Relaxed surfaces of Sc3ZnN (Pm-3m)

Miller indices refer to the conventional cell with roughly a = 4.4 Å. A slab's termination, or an adsorbate's site, needn't be the most stable one. Unless it was free, the lattice is the bulk crystal's, which may come from another functional.

A (100) slab with O added as an adsorbate (N4OSc12Zn4), relaxed in RPBE with the first 10 atoms held:
21
Lattice="4.4461 4.4461 0 -4.4461 4.4461 0 0 0 21.5691" pbc="T T F"
Sc -2.223 2.223 6.274
Sc 2.223 2.223 6.274
Zn 0 0 6.55
Zn 0 4.446 6.55
N -2.223 2.223 8.423
Sc 0 2.223 8.423
N 2.223 2.223 8.423
Sc -2.223 4.446 8.423
Sc 2.223 4.446 8.423
Sc 0 6.669 8.423
Zn 0 0 10.465
Sc -2.223 2.223 10.649
Sc 2.223 2.223 10.649
Zn 0 4.447 10.674
N -2.223 2.224 12.8
N 2.223 2.224 12.8
Sc 0 2.146 12.908
Sc -2.308 4.446 12.908
Sc 2.308 4.446 12.908
Sc 0 6.747 12.908
O 0 0.002 13.49
